Relaxed structures from a DFT study of Ti(HN(CH3)2)(NH2) adsorbed on N/Ti-terminated TiN(100)

They can include metastable forms and reference structures, such as a clean host or a free molecule. Learned potentials proposed many of the starting structures, and made any amorphous part.

A slab (C2H9N50Ti49), relaxed in rev-vdW-DF2 with the first 48 atoms held:
110
Lattice="10.7848 0 0 -4.148 9.9552 0 0 0 25" pbc="T T F"
N 0.01 0 6
Ti 2.084 0.415 6
N 4.158 0.83 6
Ti 6.232 1.244 6
N 8.306 1.659 6
Ti -0.405 2.074 6
N 1.669 2.489 6
Ti 3.743 2.904 6
N 5.817 3.318 6
Ti 7.891 3.733 6
N -0.82 4.148 6
Ti 1.254 4.563 6
N 3.328 4.978 6
Ti 5.402 5.392 6
N 7.476 5.807 6
Ti -1.234 6.222 6
N 0.84 6.637 6
Ti 2.914 7.052 6
N 4.988 7.466 6
Ti 7.062 7.881 6
N -1.649 8.296 6
Ti 0.425 8.711 6
N 2.499 9.126 6
Ti 4.573 9.54 6
Ti 0.01 0 8.115
N 2.084 0.415 8.115
Ti 4.158 0.83 8.115
N 6.232 1.244 8.115
Ti 8.306 1.659 8.115
N -0.405 2.074 8.115
Ti 1.669 2.489 8.115
N 3.743 2.904 8.115
Ti 5.817 3.318 8.115
N 7.891 3.733 8.115
Ti -0.82 4.148 8.115
N 1.254 4.563 8.115
Ti 3.328 4.978 8.115
N 5.402 5.392 8.115
Ti 7.476 5.807 8.115
N -1.234 6.222 8.115
Ti 0.84 6.637 8.115
N 2.914 7.052 8.115
Ti 4.988 7.466 8.115
N 7.062 7.881 8.115
Ti -1.649 8.296 8.115
N 0.425 8.711 8.115
Ti 2.499 9.126 8.115
N 4.573 9.54 8.115
N 0.01 0 10.245
Ti 2.075 0.414 10.21
N 4.158 0.829 10.239
Ti 6.246 1.269 10.232
N 8.304 1.659 10.24
Ti -0.433 2.073 10.243
N 1.671 2.488 10.243
Ti 3.768 2.913 10.222
N 5.818 3.317 10.247
N -0.823 4.148 10.234
Ti 1.256 4.564 10.212
N 3.334 4.978 10.24
Ti 5.422 5.368 10.238
Ti -1.242 6.222 10.217
N 0.843 6.639 10.233
Ti 2.92 7.047 10.209
N 4.99 7.462 10.245
Ti 7.064 7.877 10.221
N -1.649 8.3 10.238
Ti 0.425 8.708 10.207
N 2.499 9.126 10.24
Ti 4.576 9.551 10.218
Ti 7.882 3.724 10.323
N 7.477 5.806 10.262
Ti 4.157 0.812 12.224
Ti 1.684 2.478 12.228
Ti -0.737 4.194 12.231
Ti 3.32 4.992 12.228
Ti 0.848 6.658 12.222
Ti 4.977 7.464 12.235
Ti -1.632 8.306 12.231
Ti 2.484 9.105 12.229
Ti -4.122 9.947 12.24
Ti 8.299 1.562 12.299
Ti 7.481 5.883 12.303
N 2.087 0.414 12.385
N 6.213 1.21 12.364
N -0.384 2.074 12.423
N 3.721 2.896 12.376
Ti 5.744 3.309 12.354
N 7.913 3.728 12.392
N 1.264 4.571 12.394
N 5.392 5.408 12.382
N -1.212 6.244 12.373
N 2.916 7.052 12.386
N 7.067 7.887 12.398
N 0.426 8.711 12.385
N 4.573 9.522 12.4
Ti 7.935 3.509 14.272
H -0.505 2.572 14.598
N 5.961 3.31 14.589
H 5.608 2.424 14.966
H 5.406 4.082 14.971
H 0.131 4.789 15.137
N -0.993 3.018 15.402
H 8.941 1.161 15.929
C -0.14 4.096 15.946
C 9.511 1.971 16.407
H 0.783 3.684 16.392
H -0.69 4.652 16.718
H -0.341 1.557 16.828
H 8.913 2.396 17.227

A slab (C2H9N50Ti49), relaxed in rev-vdW-DF2 with the first 48 atoms held:
110
Lattice="10.7848 0 0 -4.148 9.9552 0 0 0 25" pbc="T T F"
N 0.01 0 6
Ti 2.084 0.415 6
N 4.158 0.83 6
Ti 6.232 1.244 6
N 8.306 1.659 6
Ti -0.405 2.074 6
N 1.669 2.489 6
Ti 3.743 2.904 6
N 5.817 3.318 6
Ti 7.891 3.733 6
N -0.82 4.148 6
Ti 1.254 4.563 6
N 3.328 4.978 6
Ti 5.402 5.392 6
N 7.476 5.807 6
Ti -1.234 6.222 6
N 0.84 6.637 6
Ti 2.914 7.052 6
N 4.988 7.466 6
Ti 7.062 7.881 6
N -1.649 8.296 6
Ti 0.425 8.711 6
N 2.499 9.126 6
Ti 4.573 9.54 6
Ti 0.01 0 8.115
N 2.084 0.415 8.115
Ti 4.158 0.83 8.115
N 6.232 1.244 8.115
Ti 8.306 1.659 8.115
N -0.405 2.074 8.115
Ti 1.669 2.489 8.115
N 3.743 2.904 8.115
Ti 5.817 3.318 8.115
N 7.891 3.733 8.115
Ti -0.82 4.148 8.115
N 1.254 4.563 8.115
Ti 3.328 4.978 8.115
N 5.402 5.392 8.115
Ti 7.476 5.807 8.115
N -1.234 6.222 8.115
Ti 0.84 6.637 8.115
N 2.914 7.052 8.115
Ti 4.988 7.466 8.115
N 7.062 7.881 8.115
Ti -1.649 8.296 8.115
N 0.425 8.711 8.115
Ti 2.499 9.126 8.115
N 4.573 9.54 8.115
N 0.01 0 10.245
Ti 2.075 0.414 10.21
N 4.158 0.829 10.239
Ti 6.246 1.269 10.232
N 8.304 1.659 10.241
Ti -0.433 2.073 10.243
N 1.671 2.488 10.243
Ti 3.768 2.913 10.222
N 5.818 3.317 10.247
N -0.823 4.148 10.234
Ti 1.257 4.564 10.212
N 3.334 4.978 10.24
Ti 5.422 5.368 10.238
Ti -1.242 6.222 10.217
N 0.843 6.639 10.232
Ti 2.92 7.047 10.209
N 4.99 7.462 10.245
Ti 7.064 7.877 10.221
N -1.649 8.3 10.238
Ti 0.425 8.708 10.207
N 2.499 9.126 10.24
Ti 4.576 9.552 10.218
Ti 7.882 3.724 10.323
N 7.477 5.806 10.262
Ti 4.157 0.812 12.224
Ti 1.684 2.478 12.228
Ti -0.737 4.194 12.23
Ti 3.32 4.992 12.228
Ti 0.849 6.658 12.221
Ti 4.976 7.464 12.235
Ti -1.632 8.306 12.231
Ti 2.484 9.105 12.229
Ti -4.122 9.947 12.239
Ti 8.299 1.562 12.299
Ti 7.481 5.883 12.303
N 2.087 0.414 12.385
N 6.213 1.211 12.364
N -0.384 2.074 12.422
N 3.721 2.896 12.376
Ti 5.744 3.309 12.354
N 7.913 3.729 12.391
N 1.264 4.571 12.394
N 5.392 5.408 12.382
N -1.212 6.244 12.373
N 2.916 7.052 12.386
N 7.067 7.887 12.398
N 0.426 8.711 12.385
N 4.574 9.522 12.4
Ti 7.933 3.513 14.272
H -0.497 2.596 14.597
N 5.96 3.312 14.589
H 5.605 2.427 14.968
H 5.404 4.085 14.969
H 0.103 4.829 15.137
N -0.99 3.038 15.4
H 8.969 1.169 15.926
C -0.15 4.126 15.943
C 9.528 1.987 16.404
H 0.783 3.727 16.379
H -0.703 4.668 16.723
H -0.318 1.586 16.826
H 8.924 2.404 17.224

A slab (C2H9N50Ti49), relaxed in rev-vdW-DF2 with the first 48 atoms held:
110
Lattice="10.7848 0 0 -4.148 9.9552 0 0 0 25" pbc="T T F"
N 0.01 0 6
Ti 2.084 0.415 6
N 4.158 0.83 6
Ti 6.232 1.244 6
N 8.306 1.659 6
Ti -0.405 2.074 6
N 1.669 2.489 6
Ti 3.743 2.904 6
N 5.817 3.318 6
Ti 7.891 3.733 6
N -0.82 4.148 6
Ti 1.254 4.563 6
N 3.328 4.978 6
Ti 5.402 5.392 6
N 7.476 5.807 6
Ti -1.234 6.222 6
N 0.84 6.637 6
Ti 2.914 7.052 6
N 4.988 7.466 6
Ti 7.062 7.881 6
N -1.649 8.296 6
Ti 0.425 8.711 6
N 2.499 9.126 6
Ti 4.573 9.54 6
Ti 0.01 0 8.115
N 2.084 0.415 8.115
Ti 4.158 0.83 8.115
N 6.232 1.244 8.115
Ti 8.306 1.659 8.115
N -0.405 2.074 8.115
Ti 1.669 2.489 8.115
N 3.743 2.904 8.115
Ti 5.817 3.318 8.115
N 7.891 3.733 8.115
Ti -0.82 4.148 8.115
N 1.254 4.563 8.115
Ti 3.328 4.978 8.115
N 5.402 5.392 8.115
Ti 7.476 5.807 8.115
N -1.234 6.222 8.115
Ti 0.84 6.637 8.115
N 2.914 7.052 8.115
Ti 4.988 7.466 8.115
N 7.062 7.881 8.115
Ti -1.649 8.296 8.115
N 0.425 8.711 8.115
Ti 2.499 9.126 8.115
N 4.573 9.54 8.115
N 0.01 0.001 10.241
Ti 2.085 0.413 10.209
N 4.157 0.83 10.242
Ti 6.234 1.238 10.218
N 8.307 1.659 10.244
Ti -0.404 2.07 10.21
N 1.669 2.493 10.242
Ti 3.744 2.918 10.218
N 5.818 3.317 10.239
Ti 7.888 3.728 10.209
N -0.817 4.147 10.239
Ti 1.267 4.59 10.232
Ti 5.384 5.39 10.218
N 7.482 5.805 10.235
Ti -1.207 6.23 10.222
N 0.84 6.639 10.246
N 4.985 7.462 10.234
Ti 7.061 7.883 10.211
N -1.645 8.298 10.239
Ti 0.445 8.691 10.236
N 2.497 9.126 10.242
Ti 4.557 9.533 10.24
N 3.328 4.982 10.262
Ti 2.902 7.053 10.321
Ti 0.02 0.015 12.231
Ti 4.135 0.845 12.231
Ti 8.32 1.673 12.238
Ti 1.658 2.485 12.233
Ti 5.833 3.321 12.233
Ti -0.82 4.132 12.225
Ti 7.496 5.79 12.218
Ti 5.08 7.457 12.23
Ti -1.657 8.31 12.225
Ti 3.356 4.911 12.304
Ti 2.458 9.216 12.299
N 2.08 0.419 12.386
N 6.229 1.262 12.399
N -0.403 2.074 12.388
N 3.745 2.903 12.397
N 7.897 3.73 12.385
N 1.247 4.543 12.381
N 5.431 5.383 12.374
N -1.254 6.216 12.374
Ti 0.767 6.615 12.353
N 2.929 7.066 12.39
N 7.072 7.88 12.392
N 0.397 8.736 12.366
N 4.592 9.55 12.424
Ti 2.865 7.269 14.271
N 0.966 6.701 14.589
H 4.69 9.015 14.618
H 0.75 5.777 14.976
H 0.298 7.385 14.961
H 6.105 7.178 15.119
N 4.407 8.403 15.41
C 5.601 7.711 15.938
H 2.923 9.796 15.969
H 6.309 8.43 16.389
C 3.757 9.249 16.434
H 5.3 6.98 16.701
H 8.617 0.019 16.867
H 3.365 8.615 17.243

A slab (C2H9N50Ti49), relaxed in rev-vdW-DF2 with the first 48 atoms held:
110
Lattice="10.7848 0 0 -4.148 9.9552 0 0 0 25" pbc="T T F"
N 0.01 0 6
Ti 2.084 0.415 6
N 4.158 0.83 6
Ti 6.232 1.244 6
N 8.306 1.659 6
Ti -0.405 2.074 6
N 1.669 2.489 6
Ti 3.743 2.904 6
N 5.817 3.318 6
Ti 7.891 3.733 6
N -0.82 4.148 6
Ti 1.254 4.563 6
N 3.328 4.978 6
Ti 5.402 5.392 6
N 7.476 5.807 6
Ti -1.234 6.222 6
N 0.84 6.637 6
Ti 2.914 7.052 6
N 4.988 7.466 6
Ti 7.062 7.881 6
N -1.649 8.296 6
Ti 0.425 8.711 6
N 2.499 9.126 6
Ti 4.573 9.54 6
Ti 0.01 0 8.115
N 2.084 0.415 8.115
Ti 4.158 0.83 8.115
N 6.232 1.244 8.115
Ti 8.306 1.659 8.115
N -0.405 2.074 8.115
Ti 1.669 2.489 8.115
N 3.743 2.904 8.115
Ti 5.817 3.318 8.115
N 7.891 3.733 8.115
Ti -0.82 4.148 8.115
N 1.254 4.563 8.115
Ti 3.328 4.978 8.115
N 5.402 5.392 8.115
Ti 7.476 5.807 8.115
N -1.234 6.222 8.115
Ti 0.84 6.637 8.115
N 2.914 7.052 8.115
Ti 4.988 7.466 8.115
N 7.062 7.881 8.115
Ti -1.649 8.296 8.115
N 0.425 8.711 8.115
Ti 2.499 9.126 8.115
N 4.573 9.54 8.115
N 0.011 0 10.249
Ti 2.057 0.424 10.236
N 4.156 0.829 10.244
Ti 6.242 1.251 10.218
Ti 3.738 2.903 10.219
N 5.816 3.319 10.241
Ti 7.898 3.712 10.23
N -0.82 4.143 10.22
Ti 1.255 4.551 10.228
N 3.33 4.979 10.241
Ti 5.403 5.387 10.21
N 7.474 5.81 10.239
Ti -1.233 6.22 10.222
N 0.841 6.639 10.236
Ti 2.91 7.051 10.21
N 4.987 7.468 10.24
Ti 7.061 7.909 10.224
N -1.65 8.3 10.243
Ti 0.42 8.713 10.21
N 2.501 9.127 10.241
Ti 4.592 9.562 10.231
N 8.307 1.658 10.251
Ti -0.404 2.061 10.313
N 1.67 2.487 10.251
Ti 4.17 0.818 12.234
Ti 5.809 3.332 12.235
Ti -0.833 4.22 12.215
Ti 3.334 4.996 12.233
Ti 7.456 5.816 12.223
Ti 0.855 6.65 12.226
Ti 4.973 7.461 12.226
Ti -1.633 8.294 12.232
Ti 2.492 9.111 12.23
Ti 8.228 1.64 12.305
Ti 1.751 2.506 12.305
N 2.11 0.406 12.374
N 6.223 1.243 12.398
N -0.408 2.095 12.365
N 3.754 2.91 12.399
N 7.876 3.754 12.389
N 1.262 4.588 12.389
N 5.4 5.396 12.387
N -1.234 6.231 12.419
N 2.913 7.053 12.388
N 7.063 7.862 12.379
N 0.428 8.711 12.386
N 4.553 9.52 12.372
Ti 6.659 9.888 12.361
Ti -0.412 2.119 14.243
H -0.99 4.91 14.509
N -0.023 0.176 14.598
H 5.885 9.529 14.995
H -3.262 9.858 14.986
N -0.828 4.14 15.188
H 7.877 3.818 15.328
H 1.207 4.678 15.324
C 8.719 4.042 15.997
C 0.347 4.548 15.995
H 8.526 4.984 16.542
H 0.148 5.489 16.538
H 8.819 3.227 16.729
H 0.583 3.762 16.727

A slab (C2H9N50Ti49), relaxed in rev-vdW-DF2 with the first 48 atoms held:
110
Lattice="10.7848 0 0 -4.148 9.9552 0 0 0 25" pbc="T T F"
N 0.01 0 6
Ti 2.084 0.415 6
N 4.158 0.83 6
Ti 6.232 1.244 6
N 8.306 1.659 6
Ti -0.405 2.074 6
N 1.669 2.489 6
Ti 3.743 2.904 6
N 5.817 3.318 6
Ti 7.891 3.733 6
N -0.82 4.148 6
Ti 1.254 4.563 6
N 3.328 4.978 6
Ti 5.402 5.392 6
N 7.476 5.807 6
Ti -1.234 6.222 6
N 0.84 6.637 6
Ti 2.914 7.052 6
N 4.988 7.466 6
Ti 7.062 7.881 6
N -1.649 8.296 6
Ti 0.425 8.711 6
N 2.499 9.126 6
Ti 4.573 9.54 6
Ti 0.01 0 8.115
N 2.084 0.415 8.115
Ti 4.158 0.83 8.115
N 6.232 1.244 8.115
Ti 8.306 1.659 8.115
N -0.405 2.074 8.115
Ti 1.669 2.489 8.115
N 3.743 2.904 8.115
Ti 5.817 3.318 8.115
N 7.891 3.733 8.115
Ti -0.82 4.148 8.115
N 1.254 4.563 8.115
Ti 3.328 4.978 8.115
N 5.402 5.392 8.115
Ti 7.476 5.807 8.115
N -1.234 6.222 8.115
Ti 0.84 6.637 8.115
N 2.914 7.052 8.115
Ti 4.988 7.466 8.115
N 7.062 7.881 8.115
Ti -1.649 8.296 8.115
N 0.425 8.711 8.115
Ti 2.499 9.126 8.115
N 4.573 9.54 8.115
N 0.01 0.001 10.245
Ti 2.057 0.425 10.236
N 4.156 0.829 10.244
Ti 6.243 1.252 10.219
Ti 3.737 2.903 10.22
N 5.816 3.318 10.241
Ti 7.898 3.711 10.226
N -0.82 4.144 10.236
Ti 1.255 4.551 10.228
N 3.329 4.979 10.24
Ti 5.401 5.385 10.209
N 7.473 5.81 10.236
Ti -1.233 6.222 10.211
N 0.841 6.639 10.236
Ti 2.911 7.051 10.209
N 4.986 7.468 10.239
Ti 7.06 7.908 10.222
N -1.65 8.301 10.239
Ti 0.421 8.714 10.21
N 2.502 9.127 10.242
Ti 4.591 9.564 10.232
N 8.308 1.659 10.258
Ti -0.404 2.064 10.325
N 1.669 2.487 10.254
Ti 4.17 0.818 12.234
Ti 5.811 3.332 12.235
Ti -0.838 4.233 12.233
Ti 3.331 4.994 12.233
Ti 7.456 5.814 12.218
Ti 0.854 6.65 12.225
Ti 4.973 7.458 12.223
Ti -1.633 8.294 12.225
Ti 2.494 9.112 12.232
Ti 8.236 1.648 12.315
Ti 1.742 2.503 12.309
Ti 6.66 9.881 12.347
N 2.112 0.402 12.37
N 6.225 1.245 12.398
N -0.407 2.093 12.385
N 3.751 2.909 12.398
N 7.874 3.757 12.383
N 1.263 4.59 12.393
N 5.399 5.395 12.385
N -1.235 6.231 12.397
N 2.913 7.053 12.388
N 7.064 7.858 12.372
N 0.428 8.712 12.386
N 4.554 9.518 12.372
Ti -0.364 2.057 14.282
N 0.008 0.117 14.585
H -1.5 5.256 14.898
H -3.225 9.768 14.935
H 5.912 9.466 14.968
H 0.959 4.952 15.152
H 8.183 4.018 15.555
C -1.679 4.582 15.749
N -0.536 3.642 15.863
C 0.741 4.373 16.061
H 1.56 3.657 16.208
H -0.701 3.07 16.704
H -1.786 5.186 16.668
H 0.675 5.053 16.929
